Relaxed point defects in BaTa2Se4 (Pbcm)

Each is one defect in a periodic cell, named by the atoms that it adds and removes. Nearby atoms may have rearranged, and its site needn't be the most stable one. Unless it was free, the lattice is the bulk crystal's, which may come from another functional.

Ta in place of one Ba atom (Ba15Se64Ta33, charge -3), relaxed in r2SCAN:
112
Lattice="0 0 -14.092 12.2405 0 -7.046 0 -16.3035 0" pbc="T T T"
Se 12.239 -13.833 -21.109
Ta 11.195 -12.154 -19.435
Ba 11.042 -8.134 -19.403
Se 9.264 -2.445 -19.363
Ta 8.147 -12.232 -17.649
Se 12.224 -10.558 -17.646
Se 6.134 -5.711 -17.616
Ta 10.227 -4.11 -17.607
Se 6.148 -2.431 -17.608
Ba 11.244 -16.292 -16.151
Se 9.126 -13.891 -15.899
Ta 5.059 -12.267 -15.887
Ta 11.196 -12.235 -15.906
Se 9.205 -10.601 -15.89
Ba 7.276 -8.181 -15.867
Ta 7.182 -4.098 -15.851
Se 9.18 -2.459 -15.851
Ba 4.882 -0.019 -15.855
Se 9.243 -5.753 -15.85
Se 3.138 -5.719 -15.835
Se 6.084 -13.887 -14.108
Se 12.193 -13.85 -14.144
Ta 1.994 -12.184 -14.131
Ta 8.141 -12.244 -14.138
Se 6.083 -10.613 -14.127
Se 12.167 -10.567 -14.131
Se 0.023 -5.759 -14.097
Se 6.127 -5.699 -14.088
Ta 4.066 -4.054 -14.053
Ta 10.2 -4.106 -14.085
Se 6.134 -2.43 -14.102
Se 0.047 -2.486 -14.042
Se 3.014 -13.903 -12.4
Se 9.207 -13.863 -12.366
Ta 5.025 -12.226 -12.364
Ta 11.172 -12.205 -12.366
Se 9.076 -10.596 -12.362
Se 2.981 -10.547 -12.379
Ba 7.29 -16.297 -12.302
Ba 4.957 -8.135 -12.342
Ba 11.014 -8.143 -12.327
Se 3.028 -5.737 -12.335
Se 9.115 -5.713 -12.321
Ta 1.057 -4.113 -12.322
Ta 7.162 -4.048 -12.328
Se 3.041 -2.39 -12.282
Se 9.252 -2.435 -12.335
Se 0.023 -13.841 -10.67
Ta 2.062 -15.528 -10.586
Se 6.06 -13.879 -10.606
Se 12.205 -13.88 -10.606
Ta 8.133 -12.251 -10.595
Ta 2.046 -12.197 -10.618
Se 6.082 -10.607 -10.596
Se 12.196 -10.595 -10.587
Se 0.017 -5.783 -10.577
Se 6.146 -5.72 -10.582
Ta 4.072 -4.101 -10.577
Ta 10.202 -4.084 -10.565
Se 0.074 -2.517 -10.585
Se 6.126 -2.454 -10.543
Ta 5.037 -12.256 -8.858
Se 9.21 -10.616 -8.851
Se 2.91 -13.872 -8.837
Se 9.115 -13.913 -8.835
Ta 11.185 -12.263 -8.828
Se 3.103 -10.572 -8.844
Ba 1.172 -8.184 -8.792
Ba 7.296 -8.188 -8.827
Se 3.159 -5.792 -8.807
Se 9.259 -5.747 -8.807
Ta 1.058 -4.17 -8.812
Ta 7.183 -4.117 -8.802
Se 3.016 -2.535 -8.798
Se 9.162 -2.448 -8.795
Ba 4.804 -0.007 -8.816
Ba 11.21 -0.027 -8.61
Se 6.074 -13.852 -7.071
Ta 1.981 -12.19 -7.093
Ta 8.142 -12.231 -7.09
Se 6.081 -10.594 -7.093
Se 12.198 -10.548 -7.11
Se 0.006 -2.477 -7.103
Se 6.129 -2.478 -7.062
Se 0.013 -5.746 -7.02
Se 6.159 -5.738 -7.036
Ta 4.088 -4.13 -7.033
Ta 10.223 -4.1 -7.037
Ba 7.305 -16.29 -5.386
Ba 1.125 0.001 -5.417
Se 3.058 -13.841 -5.336
Se 9.234 -13.838 -5.319
Ta 5.036 -12.196 -5.327
Se 2.966 -10.553 -5.316
Se 9.073 -10.561 -5.324
Ba 4.935 -8.134 -5.305
Se 3.004 -5.718 -5.258
Se 9.128 -5.721 -5.278
Ta 1.038 -4.056 -5.286
Ta 7.168 -4.064 -5.278
Se 3.125 -2.433 -5.297
Se 6.082 -13.874 -3.581
Ta 2.009 -12.219 -3.565
Se 6.086 -10.605 -3.543
Se 0.014 -5.717 -3.539
Ta 4.085 -4.075 -3.516
Se 0.012 -2.434 -3.51
Se 2.954 -13.86 -1.792
Se 3.107 -10.593 -1.811
Ba 1.203 -8.171 -1.812
Se 3 -2.46 -1.755
Ta 1.033 -4.113 -1.749

Ta in place of one Ba atom (Ba15Se64Ta33, charge -2, atomic moments summing to 2 μB), loosely relaxed in r2SCAN:
112
Lattice="0 0 -14.092 12.2405 0 -7.046 0 -16.3035 0" pbc="T T T"
Se 12.208 -13.807 -21.071
Se 9.19 -13.843 -19.373
Ta 11.144 -12.153 -19.378
Ba 10.999 -8.127 -19.38
Se 9.246 -2.428 -19.386
Se 12.207 -13.808 -17.679
Ta 8.114 -12.226 -17.609
Se 12.168 -10.54 -17.599
Ta 10.215 -4.095 -17.625
Se 6.13 -2.444 -17.59
Ba 11.166 -0.009 -16.103
Se 9.095 -13.886 -15.852
Ta 5.032 -12.244 -15.852
Ta 11.165 -12.243 -15.874
Se 9.193 -10.595 -15.856
Ba 7.278 -8.18 -15.859
Se 3.133 -5.753 -15.867
Se 9.256 -5.753 -15.867
Ta 7.181 -4.124 -15.862
Se 9.158 -2.457 -15.866
Ba 4.845 -0.011 -15.73
Se 12.177 -13.866 -14.1
Se 6.085 -13.843 -14.084
Ta 1.978 -12.168 -14.125
Ta 8.129 -12.212 -14.099
Se 6.062 -10.591 -14.091
Se 12.177 -10.587 -14.103
Se 0.007 -5.762 -14.094
Se 6.139 -5.731 -14.092
Ta 4.085 -4.093 -14.11
Ta 10.201 -4.095 -14.099
Se 0.04 -2.492 -14.069
Se 6.157 -2.473 -14.114
Ta 3.672 -16.249 -12.312
Se 2.927 -13.806 -12.332
Se 9.182 -13.835 -12.327
Ta 5.014 -12.215 -12.332
Ta 11.155 -12.198 -12.332
Se 2.95 -10.557 -12.328
Se 9.074 -10.562 -12.327
Ba 4.918 -8.135 -12.334
Ba 11.04 -8.139 -12.334
Se 3.019 -5.71 -12.343
Se 9.129 -5.725 -12.341
Ta 1.017 -4.113 -12.336
Ta 7.169 -4.072 -12.335
Se 3.048 -2.447 -12.349
Se 9.248 -2.448 -12.338
Ba 7.276 0.001 -12.323
Se 12.178 -13.863 -10.558
Se 6.082 -13.845 -10.571
Ta 8.127 -12.212 -10.56
Se 6.059 -10.592 -10.566
Se 12.175 -10.586 -10.556
Se 0.008 -5.761 -10.582
Se 6.137 -5.728 -10.583
Ta 4.082 -4.088 -10.572
Ta 10.2 -4.097 -10.575
Se 0.038 -2.487 -10.611
Se 6.154 -2.471 -10.559
Ta 1.978 -12.171 -10.537
Ba 4.865 -0.012 -8.912
Se 2.94 -13.853 -8.81
Se 9.094 -13.888 -8.804
Ta 5.031 -12.246 -8.809
Ta 11.163 -12.243 -8.787
Se 3.086 -10.57 -8.783
Se 9.192 -10.595 -8.799
Ba 1.162 -8.173 -8.793
Ba 7.274 -8.18 -8.807
Se 9.254 -5.755 -8.812
Se 3.132 -5.747 -8.817
Ta 1.035 -4.126 -8.828
Ta 7.183 -4.122 -8.808
Se 3.002 -2.481 -8.815
Se 9.16 -2.457 -8.816
Ba 11.17 -0.008 -8.557
Ta 1.99 -12.212 -7.05
Ta 8.115 -12.225 -7.051
Se 6.062 -10.592 -7.054
Se 12.167 -10.54 -7.059
Ta 4.082 -4.087 -7.05
Ta 10.214 -4.096 -7.052
Se 0.002 -2.441 -7.092
Se 6.136 -2.444 -7.082
Se 6.057 -13.864 -7.04
Se 0.016 -5.718 -7.036
Se 6.134 -5.719 -7.039
Ba 1.11 -16.29 -5.285
Ba 7.237 -16.288 -5.282
Se 3.047 -13.845 -5.281
Ta 5.029 -12.201 -5.285
Se 2.949 -10.565 -5.283
Se 9.04 -10.558 -5.281
Ba 4.91 -8.131 -5.287
Se 2.997 -5.703 -5.299
Se 9.112 -5.702 -5.294
Ta 1.034 -4.042 -5.29
Ta 7.153 -4.048 -5.289
Se 3.121 -2.421 -5.295
Se 0.018 -5.721 -3.55
Se 6.055 -13.865 -3.522
Ta 1.991 -12.21 -3.52
Se 6.06 -10.591 -3.51
Se 6.137 -5.722 -3.546
Ta 4.082 -4.091 -3.537
Se 0 -2.444 -3.491
Se 2.939 -13.848 -1.756
Se 3.086 -10.568 -1.78
Ba 1.16 -8.175 -1.781
Ta 1.036 -4.131 -1.754
Se 3.003 -2.488 -1.782

Ta in place of one Se atom (Ba16Se63Ta33, charge -1, atomic moments summing to 0.9 μB), loosely relaxed in r2SCAN:
112
Lattice="0 0 -14.092 12.2405 0 -7.046 0 -16.3035 0" pbc="T T T"
Ta 11.154 -12.232 -19.384
Ba 11.135 -8.143 -19.371
Se 9.279 -2.416 -19.375
Se 12.111 -13.953 -17.64
Ta 8.139 -12.21 -17.618
Se 6.078 -10.579 -17.582
Se 6.179 -5.725 -17.619
Ta 10.233 -4.069 -17.609
Se 6.179 -2.452 -17.598
Ta 5.055 -12.276 -15.852
Ta 11.191 -12.283 -15.87
Se 9.243 -10.596 -15.868
Se 9.285 -5.735 -15.85
Se 9.075 -13.868 -15.839
Se 3.059 -10.678 -15.764
Ba 7.313 -8.186 -15.78
Se 3.174 -5.718 -15.841
Ta 7.197 -4.114 -15.84
Se 9.156 -2.46 -15.849
Ba 5 -0.02 -15.822
Ba 11.033 -0.026 -15.796
Se 12.198 -13.857 -14.06
Ta 1.998 -12.424 -14.097
Ta 8.127 -12.193 -14.097
Se 6.018 -10.589 -14.078
Se 12.215 -10.584 -14.135
Se 0.052 -5.686 -14.073
Se 6.155 -5.708 -14.056
Ta 10.244 -4.075 -14.087
Ta 4.122 -4.046 -14.086
Se 6.19 -2.436 -14.096
Se 6.056 -13.825 -14.04
Se 0.032 -10.609 -14.042
Ba 7.32 -16.257 -12.333
Se 3.108 -14.036 -12.334
Se 9.2 -13.802 -12.335
Ta 11.176 -12.168 -12.333
Ta 4.844 -12.143 -12.33
Ta 2.266 -10.469 -12.31
Se 9.087 -10.533 -12.333
Ba 4.789 -8.193 -12.333
Ba 11.108 -8.133 -12.332
Se 9.176 -5.702 -12.33
Se 3.045 -5.637 -12.331
Ta 1.076 -4.012 -12.328
Ta 7.21 -4.045 -12.328
Se 3.163 -2.382 -12.329
Se 9.292 -2.413 -12.329
Ba 1.127 -0.006 -12.332
Se 12.198 -13.854 -10.603
Se 6.061 -13.831 -10.626
Ta 1.995 -12.443 -10.568
Ta 8.129 -12.194 -10.575
Se 0.019 -10.614 -10.614
Se 6.022 -10.59 -10.587
Se 0.053 -5.684 -10.586
Se 6.154 -5.707 -10.605
Ta 10.244 -4.075 -10.567
Ta 4.121 -4.046 -10.568
Se 6.189 -2.437 -10.566
Se 12.217 -10.58 -10.531
Se 0.039 -2.427 -10.534
Se 3.06 -10.676 -8.929
Ba 1.227 -8.153 -8.868
Ba 7.311 -8.182 -8.883
Ba 11.035 -0.025 -8.865
Se 9.081 -13.867 -8.828
Ta 5.052 -12.28 -8.826
Ta 11.193 -12.275 -8.801
Se 9.24 -10.595 -8.798
Se 3.173 -5.718 -8.818
Se 9.285 -5.734 -8.808
Ta 1.088 -4.093 -8.801
Ta 7.197 -4.113 -8.815
Se 9.156 -2.46 -8.811
Se 3.056 -2.438 -8.794
Ba 5.004 -0.024 -8.84
Se 3.015 -13.981 -8.711
Ta 2.014 -12.231 -7.069
Ta 8.138 -12.21 -7.057
Se 6.074 -10.58 -7.089
Se 6.179 -2.452 -7.06
Se 6.095 -13.85 -7.032
Se 12.12 -13.944 -7.031
Se 0.06 -5.71 -7.04
Se 6.179 -5.723 -7.042
Ta 4.126 -4.08 -7.043
Ta 10.234 -4.07 -7.044
Se 0.061 -2.439 -7.047
Ba 1.247 -16.274 -5.283
Ba 7.292 -16.297 -5.285
Se 3.099 -13.815 -5.292
Se 9.166 -13.842 -5.291
Ta 5.066 -12.177 -5.293
Se 2.973 -10.558 -5.297
Se 9.099 -10.56 -5.291
Ba 4.972 -8.136 -5.287
Se 3.054 -5.706 -5.284
Se 9.181 -5.702 -5.284
Ta 1.09 -4.052 -5.28
Ta 7.207 -4.058 -5.281
Se 3.177 -2.428 -5.283
Se 6.096 -13.849 -3.546
Ta 2.013 -12.229 -3.526
Se 0.06 -5.712 -3.527
Ta 4.127 -4.08 -3.519
Se 0.061 -2.44 -3.518
Se 3.015 -13.969 -1.865
Ta 1.089 -4.095 -1.76
Se 3.056 -2.438 -1.774
Ba 1.228 -8.153 -1.698
Se 0.039 -2.428 -0.033

Ta in place of one Se atom (Ba16Se63Ta33, charge -3), relaxed in r2SCAN:
112
Lattice="0 0 -14.092 12.2405 0 -7.046 0 -16.3035 0" pbc="T T T"
Se 9.23 -13.853 -19.369
Ta 11.166 -12.187 -19.382
Ba 11.214 -8.156 -19.376
Se 9.213 -5.708 -19.383
Se 9.289 -2.424 -19.382
Se 12.149 -13.905 -17.6
Ta 8.177 -12.218 -17.617
Se 6.116 -10.598 -17.595
Se 12.238 -10.581 -17.606
Se 6.188 -5.741 -17.622
Ta 10.25 -4.062 -17.613
Se 6.194 -2.469 -17.614
Ta 5.029 -12.298 -15.909
Se 9.293 -5.738 -15.859
Se 9.163 -2.459 -15.855
Ba 5.044 -0.021 -15.87
Se 9.074 -13.869 -15.815
Ta 11.182 -12.274 -15.831
Se 9.227 -10.595 -15.839
Se 3.174 -5.714 -15.837
Ta 7.202 -4.123 -15.841
Ba 11.043 0 -15.814
Ba 7.291 -8.192 -15.74
Ta 1.979 -12.328 -14.423
Ta 8.073 -12.194 -14.097
Se 5.959 -10.584 -14.112
Se 12.224 -10.59 -14.095
Se 0.075 -5.663 -14.069
Ta 10.25 -4.075 -14.094
Ta 4.13 -4.028 -14.098
Se 6.203 -2.431 -14.106
Se 12.166 -13.876 -14.035
Se 5.999 -13.838 -14.04
Se 6.14 -5.715 -14.04
Ba 1.215 -16.21 -12.329
Ba 7.296 -16.242 -12.335
Se 9.15 -13.794 -12.329
Se 2.911 -13.66 -12.318
Ta 11.145 -12.175 -12.329
Ta 4.888 -12.105 -12.328
Ta 2.161 -10.818 -12.327
Se 9.045 -10.534 -12.327
Ba 4.478 -8.349 -12.311
Ba 11.106 -8.147 -12.332
Se 9.18 -5.702 -12.338
Se 3.056 -5.6 -12.34
Ta 1.091 -3.977 -12.333
Ta 7.212 -4.045 -12.335
Se 9.294 -2.409 -12.336
Se 3.184 -2.348 -12.337
Se 12.164 -13.879 -10.62
Se 6 -13.844 -10.617
Ta 8.072 -12.198 -10.564
Se 12.216 -10.589 -10.558
Se 0.075 -5.662 -10.602
Se 6.142 -5.716 -10.634
Ta 10.25 -4.077 -10.575
Ta 4.13 -4.029 -10.574
Se 6.201 -2.432 -10.568
Se 5.963 -10.593 -10.537
Se 0.052 -2.395 -10.544
Ta 1.993 -12.317 -10.22
Ba 1.233 -8.192 -8.929
Ba 7.292 -8.189 -8.925
Se 9.07 -13.874 -8.842
Ta 5.018 -12.302 -8.753
Ta 11.177 -12.275 -8.826
Se 9.221 -10.601 -8.815
Se 3.172 -5.716 -8.838
Se 9.293 -5.738 -8.814
Ta 1.097 -4.08 -8.811
Ta 7.2 -4.124 -8.829
Se 9.162 -2.462 -8.82
Se 3.069 -2.431 -8.795
Ba 5.04 -0.025 -8.801
Ba 11.042 -0.005 -8.849
Se 3.121 -10.604 -8.658
Se 3.01 -14.068 -8.628
Se 12.141 -13.914 -7.061
Se 6.119 -10.604 -7.064
Se 0.068 -5.715 -7.056
Se 6.187 -5.739 -7.051
Ta 4.133 -4.089 -7.055
Ta 10.251 -4.064 -7.054
Se 6.194 -2.47 -7.058
Se 0.065 -2.436 -7.053
Se 6.137 -13.871 -7.015
Ta 2.031 -12.267 -6.99
Ta 8.179 -12.223 -7.039
Ba 1.254 -16.268 -5.287
Ba 7.332 -16.294 -5.29
Se 3.14 -13.877 -5.275
Ta 5.086 -12.206 -5.285
Se 2.99 -10.586 -5.277
Se 9.118 -10.544 -5.281
Ba 4.969 -8.167 -5.291
Se 3.061 -5.714 -5.292
Ta 1.092 -4.057 -5.287
Ta 7.225 -4.076 -5.288
Se 3.183 -2.437 -5.292
Se 6.142 -13.869 -3.552
Ta 2.022 -12.269 -3.572
Se 0.069 -5.716 -3.523
Ta 4.135 -4.088 -3.525
Se 0.064 -2.437 -3.525
Se 3.016 -14.06 -1.927
Se 3.111 -10.619 -1.894
Ta 1.098 -4.08 -1.764
Se 3.07 -2.429 -1.792
Ba 1.237 -8.189 -1.643
Se -0.001 -10.585 -0.013
Se 0.055 -2.395 -0.034

Ta in place of one Se atom (Ba16Se63Ta33, charge -2, atomic moments summing to 1.4 μB), loosely relaxed in r2SCAN:
112
Lattice="0 0 -14.092 12.2405 0 -7.046 0 -16.3035 0" pbc="T T T"
Se 9.186 -13.851 -19.373
Ta 11.154 -12.219 -19.378
Ba 11.142 -8.149 -19.381
Se 9.283 -2.416 -19.38
Se 12.146 -13.922 -17.632
Ta 8.146 -12.217 -17.615
Se 6.082 -10.59 -17.579
Se 6.182 -5.727 -17.622
Ta 10.236 -4.067 -17.611
Se 6.182 -2.451 -17.601
Ta 5.044 -12.291 -15.863
Ta 11.191 -12.28 -15.858
Se 9.237 -10.597 -15.859
Se 9.285 -5.737 -15.855
Se 9.161 -2.458 -15.851
Se 9.077 -13.869 -15.829
Se 3.066 -10.687 -15.812
Ba 7.299 -8.194 -15.759
Se 3.179 -5.712 -15.844
Ta 7.199 -4.114 -15.841
Ba 5.008 -0.008 -15.822
Ba 11.041 -0.01 -15.814
Se 12.184 -13.865 -14.053
Ta 2.037 -12.398 -14.11
Ta 8.117 -12.192 -14.092
Se 0.013 -10.603 -14.059
Se 5.994 -10.594 -14.083
Se 12.22 -10.587 -14.126
Se 0.058 -5.68 -14.077
Se 6.151 -5.706 -14.052
Ta 10.248 -4.077 -14.093
Ta 4.126 -4.036 -14.092
Se 6.196 -2.431 -14.099
Se 6.043 -13.823 -14.024
Ba 1.125 -16.292 -12.332
Ba 7.319 -16.249 -12.33
Se 3.095 -14.017 -12.325
Se 9.188 -13.798 -12.328
Ta 11.169 -12.17 -12.33
Ta 4.787 -12.111 -12.333
Se 9.078 -10.531 -12.327
Ta 2.192 -10.422 -12.33
Ba 4.689 -8.253 -12.328
Ba 11.118 -8.143 -12.333
Se 9.18 -5.704 -12.335
Se 3.05 -5.624 -12.336
Ta 1.079 -4.004 -12.332
Ta 7.213 -4.044 -12.331
Se 3.165 -2.37 -12.334
Se 9.296 -2.414 -12.333
Se 12.184 -13.866 -10.605
Se 6.045 -13.824 -10.635
Ta 8.119 -12.194 -10.566
Se 0.009 -10.597 -10.602
Se 5.994 -10.599 -10.574
Se 0.058 -5.68 -10.592
Se 6.151 -5.707 -10.617
Ta 10.248 -4.079 -10.571
Ta 4.125 -4.037 -10.574
Se 6.194 -2.432 -10.568
Ta 2.038 -12.394 -10.548
Se 12.218 -10.586 -10.531
Se 0.042 -2.422 -10.538
Ba 1.26 -8.175 -8.908
Ba 7.296 -8.193 -8.908
Ba 11.04 -0.014 -8.851
Se 9.076 -13.873 -8.827
Ta 5.041 -12.292 -8.801
Ta 11.186 -12.28 -8.808
Se 3.07 -10.681 -8.841
Se 9.234 -10.597 -8.793
Se 3.178 -5.713 -8.826
Se 9.285 -5.738 -8.813
Ta 1.092 -4.091 -8.806
Ta 7.198 -4.114 -8.822
Se 9.161 -2.46 -8.819
Se 3.06 -2.434 -8.797
Ba 5.006 -0.008 -8.844
Se 3.003 -13.991 -8.7
Se 6.084 -10.591 -7.08
Ta 10.238 -4.069 -7.052
Se 6.183 -2.451 -7.066
Se 0.063 -2.438 -7.054
Se 6.105 -13.867 -7.028
Se 12.142 -13.923 -7.031
Ta 2.014 -12.25 -7.039
Ta 8.145 -12.22 -7.046
Se 0.065 -5.715 -7.049
Se 6.182 -5.726 -7.047
Ta 4.13 -4.079 -7.048
Ba 1.242 -16.271 -5.287
Ba 7.3 -16.294 -5.287
Se 3.11 -13.84 -5.282
Ta 5.077 -12.195 -5.286
Se 2.981 -10.575 -5.283
Se 9.096 -10.56 -5.284
Ba 4.975 -8.151 -5.287
Se 3.059 -5.707 -5.289
Se 9.186 -5.7 -5.288
Ta 1.091 -4.054 -5.286
Ta 7.21 -4.057 -5.285
Se 3.177 -2.428 -5.288
Se 6.108 -13.865 -3.54
Ta 2.011 -12.251 -3.534
Se 0.067 -5.716 -3.527
Ta 4.13 -4.078 -3.524
Se 0.062 -2.439 -3.522
Se 3.004 -13.99 -1.868
Ta 1.093 -4.09 -1.765
Se 3.061 -2.432 -1.782
Ba 1.263 -8.175 -1.664
Se 0.043 -2.422 -0.037

Se in place of one Ba atom (Ba15Se65Ta32, charge -2), relaxed in r2SCAN:
112
Lattice="0 0 -14.092 12.2405 0 -7.046 0 -16.3035 0" pbc="T T T"
Se 9.206 -13.863 -19.373
Ta 11.162 -12.163 -19.377
Ba 10.995 -8.125 -19.378
Se 9.249 -2.413 -19.379
Ta 8.124 -12.244 -17.611
Se 12.175 -10.541 -17.606
Se 12.236 -5.774 -17.617
Ta 10.217 -4.087 -17.619
Se 6.108 -2.428 -17.572
Ba 11.185 -0.016 -16.142
Se 9.113 -13.896 -15.853
Ta 11.184 -12.251 -15.883
Ta 5.05 -12.226 -15.858
Se 9.212 -10.607 -15.866
Ba 7.309 -8.177 -15.91
Se 3.125 -5.785 -15.887
Se 9.26 -5.739 -15.86
Ta 7.184 -4.117 -15.863
Se 9.158 -2.446 -15.861
Ba 4.752 -0.008 -15.605
Se 12.19 -13.877 -14.11
Se 6.077 -13.801 -14.062
Ta 8.145 -12.217 -14.106
Ta 2.012 -12.14 -14.103
Se 6.107 -10.554 -14.125
Se 12.18 -10.601 -14.096
Se 6.176 -5.758 -14.105
Ta 4.096 -4.165 -14.099
Ta 10.196 -4.083 -14.09
Se 6.129 -2.509 -14.107
Se 0.015 -13.804 -14.014
Se 0.066 -2.509 -14.049
Se 3.407 -16.297 -12.326
Se 9.169 -13.862 -12.328
Se 3.057 -13.693 -12.328
Ta 11.159 -12.223 -12.332
Ta 5.056 -12.119 -12.331
Se 9.094 -10.58 -12.328
Se 2.969 -10.475 -12.329
Ba 5 -8.125 -12.33
Ba 11.044 -8.148 -12.329
Se 3.012 -5.806 -12.334
Se 9.144 -5.72 -12.334
Ta 1.042 -4.148 -12.329
Ta 7.173 -4.092 -12.33
Se 3.119 -2.598 -12.333
Se 9.225 -2.43 -12.332
Ba 7.167 -0.005 -12.329
Se 0.014 -13.804 -10.643
Se 6.079 -13.799 -10.595
Ta 8.147 -12.217 -10.555
Ta 2.012 -12.14 -10.559
Se 12.179 -10.601 -10.56
Se 6.178 -5.759 -10.559
Ta 4.096 -4.167 -10.562
Ta 10.196 -4.083 -10.571
Se 0.065 -2.508 -10.615
Se 6.129 -2.511 -10.556
Se 12.192 -13.876 -10.549
Se 6.107 -10.553 -10.532
Ba 4.75 -0.008 -9.061
Se 9.114 -13.898 -8.802
Se 2.948 -13.818 -8.823
Ta 11.183 -12.252 -8.779
Ta 5.049 -12.225 -8.804
Se 3.098 -10.553 -8.77
Se 9.212 -10.608 -8.787
Ba 1.148 -8.186 -8.794
Se 3.124 -5.785 -8.778
Se 9.262 -5.741 -8.805
Ta 1.03 -4.149 -8.817
Ta 7.186 -4.118 -8.795
Se 3.007 -2.53 -8.821
Se 9.16 -2.445 -8.806
Ba 7.309 -8.178 -8.749
Ba 11.188 -0.016 -8.518
Se 6.052 -13.885 -7.064
Se 12.177 -10.543 -7.052
Se 0.004 -2.442 -7.095
Se 6.108 -2.428 -7.093
Ta 2 -12.212 -7.046
Ta 8.123 -12.245 -7.049
Se 6.079 -10.601 -7.035
Se 12.236 -5.773 -7.047
Se 0.001 -5.722 -7.025
Se 6.139 -5.709 -7.021
Ta 4.074 -4.1 -7.035
Ta 10.217 -4.088 -7.042
Ba 1.099 -16.298 -5.285
Ba 7.215 -16.287 -5.287
Se 3.051 -13.856 -5.282
Ta 5.04 -12.221 -5.285
Se 2.964 -10.575 -5.283
Se 9.052 -10.577 -5.282
Ba 4.897 -8.128 -5.284
Se 2.982 -5.711 -5.288
Se 9.105 -5.688 -5.288
Ta 1.025 -4.044 -5.284
Ta 7.146 -4.024 -5.284
Se 3.111 -2.427 -5.287
Se 6.14 -5.709 -3.551
Se 6.055 -13.885 -3.503
Ta 2.001 -12.212 -3.524
Se 6.078 -10.6 -3.53
Se 0.002 -5.722 -3.547
Ta 4.073 -4.1 -3.534
Se 0.003 -2.443 -3.478
Se 3.099 -10.554 -1.793
Ba 1.15 -8.186 -1.775
Ta 1.031 -4.149 -1.751
Se 3.007 -2.528 -1.754
Se 2.948 -13.819 -1.743

Se in place of one Ba atom (Ba15Se65Ta32, charge -4), relaxed in r2SCAN:
112
Lattice="0 0 -14.092 12.2405 0 -7.046 0 -16.3035 0" pbc="T T T"
Se 9.209 -13.605 -19.373
Ta 11.198 -12.013 -19.382
Ba 11.125 -8.11 -19.379
Se 9.232 -2.686 -19.379
Se 10.814 -0.034 -19.387
Ta 8.149 -12.115 -17.597
Se 6.122 -5.748 -17.593
Ta 10.238 -4.228 -17.616
Se 6.195 -2.459 -17.632
Ba 11.284 -16.294 -16.36
Se 9.166 -13.845 -15.898
Ta 5.089 -12.25 -15.868
Ta 11.223 -12.179 -15.874
Se 3.157 -10.566 -15.886
Ba 7.282 -8.187 -15.877
Se 3.194 -5.752 -15.862
Ta 7.213 -4.121 -15.86
Se 9.229 -2.494 -15.901
Ba 4.903 -0.017 -15.924
Se 9.243 -10.546 -15.805
Se 9.265 -5.799 -15.81
Se 6.096 -13.88 -14.088
Se 12.22 -13.851 -14.136
Ta 8.168 -12.237 -14.105
Ta 2.07 -12.121 -14.093
Se 6.117 -10.609 -14.099
Se 12.231 -10.573 -14.075
Se 0.077 -5.844 -14.126
Se 6.174 -5.703 -14.084
Ta 4.103 -4.091 -14.066
Ta 10.23 -4.104 -14.09
Se 0.062 -2.627 -14.064
Se 6.158 -2.433 -14.127
Se 0.03 -13.676 -14.002
Ba 7.324 -16.294 -12.333
Se 9.234 -13.863 -12.329
Se 3.016 -13.814 -12.333
Ta 5.046 -12.207 -12.334
Ta 11.205 -12.209 -12.335
Se 9.106 -10.598 -12.329
Se 3.04 -10.485 -12.333
Ba 5.058 -8.134 -12.331
Ba 11.006 -8.136 -12.335
Se 3.088 -5.782 -12.336
Se 9.133 -5.704 -12.335
Ta 1.089 -4.196 -12.333
Ta 7.189 -4.035 -12.332
Se 3.056 -2.452 -12.335
Se 9.286 -2.43 -12.333
Se 0.028 -13.675 -10.661
Se 6.099 -13.879 -10.575
Ta 8.171 -12.237 -10.559
Ta 2.069 -12.122 -10.579
Se 6.119 -10.61 -10.563
Se 12.231 -10.572 -10.59
Se 6.176 -5.702 -10.583
Ta 4.102 -4.091 -10.599
Ta 10.23 -4.103 -10.574
Se 0.059 -2.626 -10.608
Se 12.223 -13.849 -10.531
Se 0.017 -10.46 -10.529
Se 0.076 -5.844 -10.545
Se 6.157 -2.433 -10.54
Se 9.245 -10.548 -8.851
Se 9.266 -5.797 -8.858
Se 2.984 -13.841 -8.839
Se 9.17 -13.845 -8.761
Ta 5.089 -12.25 -8.8
Ta 11.226 -12.179 -8.793
Se 3.155 -10.567 -8.778
Ba 7.286 -8.188 -8.789
Se 3.19 -5.75 -8.807
Ta 1.075 -4.181 -8.803
Ta 7.216 -4.119 -8.801
Se 3.021 -2.486 -8.83
Se 9.231 -2.492 -8.767
Ba 1.246 -8.175 -8.718
Ba 4.9 -0.019 -8.741
Ba 11.292 -16.293 -8.317
Ta 2.04 -12.21 -7.052
Ta 8.15 -12.117 -7.067
Se 6.067 -10.561 -7.055
Se 6.122 -5.745 -7.078
Se 0.027 -2.452 -7.114
Se 6.146 -13.846 -7.013
Se 0.038 -5.737 -7.007
Ta 10.239 -4.229 -7.046
Ta 4.107 -4.074 -7.043
Se 6.196 -2.459 -7.036
Ba 1.029 -16.288 -5.288
Ba 7.721 -16.298 -5.291
Se 3.083 -13.864 -5.286
Ta 5.062 -12.19 -5.29
Se 2.988 -10.56 -5.288
Se 9.058 -10.413 -5.284
Ba 4.936 -8.107 -5.289
Se 9.091 -5.867 -5.29
Se 3.019 -5.688 -5.29
Ta 7.144 -4.173 -5.286
Ta 1.051 -4.038 -5.288
Se 3.129 -2.394 -5.289
Se 6.146 -13.846 -3.561
Se 0.04 -5.738 -3.572
Ta 2.042 -12.209 -3.526
Se 6.064 -10.559 -3.518
Ta 4.106 -4.075 -3.531
Se 0.029 -2.455 -3.464
Ba 1.251 -8.176 -1.861
Ta 1.08 -4.183 -1.77
Se 3.023 -2.483 -1.75
Se 2.984 -13.842 -1.736
Se 0.02 -10.46 -0.043
